Relaxed crystal structures

AgSCN (C2/c), relaxed in r2SCAN:
{"group": "C2/c", "cell": {"a": 8.751, "b": 8.066, "c": 8.129, "beta": 94.13}, "sites": [["Ag", "8f", 0.0955, 0.1426, 0.0996], ["C", "8f", 0.1426, 0.3936, 0.6103], ["N", "8f", 0.0574, 0.2978, 0.5478], ["S", "8f", 0.239, 0.0314, 0.8024]]}

Cd(SCN)2 (Pnnm), relaxed in r2SCAN:
{"group": "Pnnm", "cell": {"a": 7.244, "b": 9.947, "c": 4.064}, "sites": [["Cd", "2a", 0, 0, 0], ["S", "4g", 0.2541, 0.0246, 0.5], ["C", "4g", 0.3379, 0.1779, 0.5], ["N", "4g", 0.4084, 0.2832, 0.5]]}

Ca(SCN)2 (P-421m), relaxed in r2SCAN:
{"group": "P-42_1m", "cell": {"a": 6.637, "c": 5.768}, "sites": [["Ca", "2a", 0, 0, 0], ["N", "4e", 0.2206, 0.7206, 0.1575], ["C", "4e", 0.2152, 0.7152, 0.3631], ["S", "4e", 0.2084, 0.7084, 0.6416]]}

Ca(SCN)2 (Pnnm), relaxed in r2SCAN:
{"group": "Pnnm", "cell": {"a": 6.71, "b": 11.163, "c": 3.796}, "sites": [["Ca", "2a", 0, 0, 0], ["N", "4g", 0.1083, 0.1223, 0.5], ["C", "4g", 0.1201, 0.2284, 0.5], ["S", "4g", 0.1168, 0.3723, 0.5]]}

Mg(SCN)2 (Pnnm), relaxed in r2SCAN:
{"group": "Pnnm", "cell": {"a": 6.841, "b": 10.447, "c": 3.414}, "sites": [["Mg", "2a", 0, 0, 0], ["N", "4g", 0.1099, 0.1133, 0.5], ["C", "4g", 0.1393, 0.2257, 0.5], ["S", "4g", 0.1516, 0.3783, 0.5]]}

Sr(SCN)2 (Pnnm), relaxed in PBEsol:
{"group": "Pnnm", "cell": {"a": 4.161, "b": 11.608, "c": 5.822}, "sites": [["Sr", "2a", 0, 0, 0], ["C", "4g", 0.4638, 0.2391, 0], ["N", "4g", 0.4958, 0.1374, 0], ["S", "4g", 0.4152, 0.3778, 0]]}

Ba(SCN)2 (Pnnm), relaxed in PBEsol:
{"group": "Pnnm", "cell": {"a": 4.483, "b": 11.823, "c": 5.963}, "sites": [["Ba", "2a", 0, 0, 0], ["C", "4g", 0.4668, 0.2403, 0], ["N", "4g", 0.4968, 0.1405, 0], ["S", "4g", 0.4196, 0.3767, 0]]}

Ba(SCN)2 (Pmn21), relaxed in r2SCAN:
{"group": "Pmn2_1", "cell": {"a": 5.986, "b": 4.605, "c": 11.666}, "sites": [["Ba", "2a", 0, 0.1523, 0], ["C", "2a", 0, 0.6986, 0.2396], ["C", "2a", 0, 0.7493, 0.766], ["N", "2a", 0, 0.6337, 0.1419], ["N", "2a", 0, 0.6393, 0.8573], ["S", "2a", 0, 0.7922, 0.3737], ["S", "2a", 0, 0.9212, 0.6446]]}
